Relaxed structures: F-43m ZnS(110) on P4/nmm ThOS(001)

3 cells of ZnS(110) on 4 of ThOS(001), with [001] along [110]; the film is strained by +4.5% and −1.5% in the plane and −1.5% along its normal. The learned potential PET-MAD placed the film on the substrate, for up to three pairs of terminations. DFT then relaxed up to 6 Å on each side of the interface, with the rest of the substrate held and the rest of the film rigid, and the same atoms of each slab alone.

The interface (32 O, 62 S, 32 Th and 30 Zn atoms), relaxed in r2SCAN+rVV10:
156
Lattice="3.9669 3.9669 0 -7.9338 7.9338 0 0 0 60.48" pbc="T T F"
S -1.99 3.97 7.852
S 1.977 3.97 7.852
S -5.957 7.937 7.852
S -1.99 7.937 7.852
Th -0.001 1.981 8.981
Th -3.968 5.948 8.981
Th -0.001 5.948 8.981
Th -3.968 9.915 8.981
O -1.981 1.984 10.312
O -3.964 3.967 10.311
O 0.002 3.967 10.311
O -5.948 5.951 10.312
O -1.981 5.951 10.312
O -7.931 7.934 10.311
O -3.964 7.934 10.311
O -5.948 9.918 10.312
Th -1.983 3.969 11.652
Th 1.984 3.969 11.652
Th -5.95 7.935 11.652
Th -1.983 7.935 11.652
S 0 1.983 12.739
S -3.967 5.95 12.739
S 0 5.95 12.739
S -3.967 9.917 12.739
S -1.983 3.967 14.615
S 1.983 3.967 14.615
S -5.95 7.934 14.615
S -1.983 7.934 14.615
Th 0 1.983 15.703
Th -3.967 5.95 15.703
Th 0 5.95 15.703
Th -3.967 9.917 15.703
O 0 0 17.054
O -1.983 1.983 17.054
O 1.983 1.983 17.054
O -3.967 3.967 17.054
O 0 3.967 17.054
O -5.95 5.95 17.054
O -1.983 5.95 17.054
O -3.967 7.934 17.054
Th -1.983 3.967 18.405
Th 1.983 3.967 18.405
Th -5.95 7.934 18.405
Th -1.983 7.934 18.405
S 0 1.983 19.492
S -3.967 5.95 19.492
S 0 5.95 19.492
S -3.967 9.917 19.492
S -1.983 3.967 21.368
S 1.983 3.967 21.368
S -5.95 7.934 21.368
S -1.983 7.934 21.368
Th 0 1.983 22.456
Th -3.967 5.95 22.456
Th 0 5.95 22.456
Th -3.967 9.917 22.456
O 0 0 23.807
O -1.983 1.983 23.807
O 1.983 1.983 23.807
O -3.967 3.967 23.807
O 0 3.967 23.807
O -5.95 5.95 23.807
O -1.983 5.95 23.807
O -3.967 7.934 23.807
Th -1.983 3.967 25.158
Th 1.983 3.967 25.158
Th -5.95 7.934 25.158
Th -1.983 7.934 25.158
S 0 1.983 26.245
S -3.967 5.95 26.245
S 0 5.95 26.245
S -3.967 9.917 26.245
S -1.983 3.967 28.121
S 1.983 3.967 28.121
S -5.95 7.934 28.121
S -1.983 7.934 28.121
Th -0.005 1.987 29.222
Th -3.963 5.945 29.222
Th 0.001 5.95 29.185
Th -3.965 9.919 29.187
O 0.005 3.977 30.503
O 1.976 5.945 30.545
O -1.973 5.955 30.504
O -0.005 7.926 30.545
O -3.976 7.959 30.558
O -5.924 9.908 30.557
O -2.007 9.922 30.586
O -3.961 11.877 30.585
Th -1.981 3.969 31.921
Th 1.953 3.975 31.875
Th -5.945 7.939 31.9
Th -1.975 7.903 31.874
S 0.02 2.083 32.943
S -3.867 5.969 32.944
S -0.058 5.89 33.007
S -4.038 9.848 33.181
S -0.224 0.442 35.716
S -2.705 3.26 35.685
S -5.52 5.744 35.715
Zn -3.785 10.112 35.797
Zn 1.667 5.072 36.202
Zn -0.892 7.635 36.203
Zn 0.769 1.413 37.546
Zn -4.551 6.735 37.547
S -4.866 9.033 37.548
S 0.465 3.763 37.622
Zn -1.818 4.147 37.612
S -2.201 6.432 37.622
Zn -3.864 10.035 39.435
S -0.203 0.461 39.473
S -2.851 3.115 39.467
Zn 1.46 4.763 39.502
S -5.504 5.763 39.474
Zn -1.202 7.426 39.503
Zn 0.779 1.455 41.339
S 0.448 3.769 41.339
Zn -1.866 4.099 41.339
S -2.196 6.413 41.339
Zn -4.511 6.744 41.339
S -4.841 9.058 41.339
S -0.213 0.463 43.209
S -2.858 3.107 43.209
Zn 1.44 4.76 43.209
S -5.502 5.752 43.209
Zn -1.205 7.405 43.209
Zn -3.849 10.05 43.209
Zn 0.779 1.455 45.078
S 0.448 3.769 45.078
Zn -1.866 4.099 45.078
S -2.196 6.413 45.078
Zn -4.511 6.744 45.078
S -4.841 9.058 45.078
S -0.213 0.463 46.948
S -2.858 3.107 46.948
Zn 1.44 4.76 46.948
S -5.502 5.752 46.948
Zn -1.205 7.405 46.948
Zn -3.849 10.05 46.948
Zn 0.789 1.462 48.787
S 0.464 3.781 48.833
Zn -1.856 4.106 48.787
S -2.181 6.426 48.833
Zn -4.5 6.751 48.787
S -4.826 9.07 48.833
S -0.208 0.463 50.671
S -2.853 3.107 50.671
S -5.498 5.752 50.671
Zn 1.442 4.759 50.766
Zn -1.202 7.403 50.766
Zn -3.847 10.048 50.766
Zn 1.053 1.724 52.084
Zn -1.591 4.369 52.084
Zn -4.236 7.014 52.084
S 0.505 3.82 52.655
S -2.14 6.464 52.655
S -4.784 9.109 52.655

The strained slab of F-43m ZnS(110) alone (30 S and 30 Zn atoms), relaxed in r2SCAN+rVV10:
60
Lattice="3.9669 3.9669 0 -7.9338 7.9338 0 0 0 30.24" pbc="T T F"
S -0.161 0.513 6.609
S -2.804 3.156 6.609
S -5.45 5.802 6.609
Zn 1.71 5.028 7.179
Zn -0.933 7.673 7.18
Zn -3.579 10.318 7.18
Zn 0.777 1.451 8.496
Zn -1.867 4.095 8.496
Zn -4.512 6.74 8.496
S 0.449 3.766 8.593
S -2.196 6.411 8.593
S -4.841 9.056 8.593
S -0.202 0.473 10.432
S -2.846 3.118 10.432
S -5.491 5.762 10.432
Zn 1.446 4.766 10.474
Zn -1.198 7.41 10.474
Zn -3.843 10.055 10.474
Zn 0.774 1.452 12.315
S 0.444 3.766 12.315
Zn -1.87 4.097 12.315
S -2.201 6.411 12.315
Zn -4.515 6.742 12.315
S -4.845 9.056 12.315
S -0.217 0.461 14.185
S -2.862 3.105 14.185
Zn 1.436 4.758 14.185
S -5.506 5.75 14.185
Zn -1.209 7.403 14.185
Zn -3.854 10.047 14.185
Zn 0.774 1.452 16.055
S 0.444 3.766 16.055
Zn -1.87 4.097 16.055
S -2.201 6.411 16.055
Zn -4.515 6.742 16.055
S -4.845 9.056 16.055
S -0.217 0.461 17.924
S -2.862 3.105 17.924
Zn 1.436 4.758 17.924
S -5.506 5.75 17.924
Zn -1.209 7.403 17.924
Zn -3.854 10.047 17.924
Zn 0.784 1.46 19.763
S 0.459 3.779 19.81
Zn -1.86 4.104 19.763
S -2.185 6.424 19.81
Zn -4.505 6.749 19.763
S -4.83 9.068 19.81
S -0.213 0.46 21.648
S -2.857 3.105 21.648
S -5.502 5.75 21.648
Zn 1.438 4.756 21.743
Zn -1.207 7.401 21.743
Zn -3.851 10.046 21.743
Zn 1.049 1.722 23.06
Zn -1.596 4.367 23.06
Zn -4.24 7.011 23.06
S 0.501 3.817 23.631
S -2.144 6.462 23.631
S -4.789 9.107 23.631
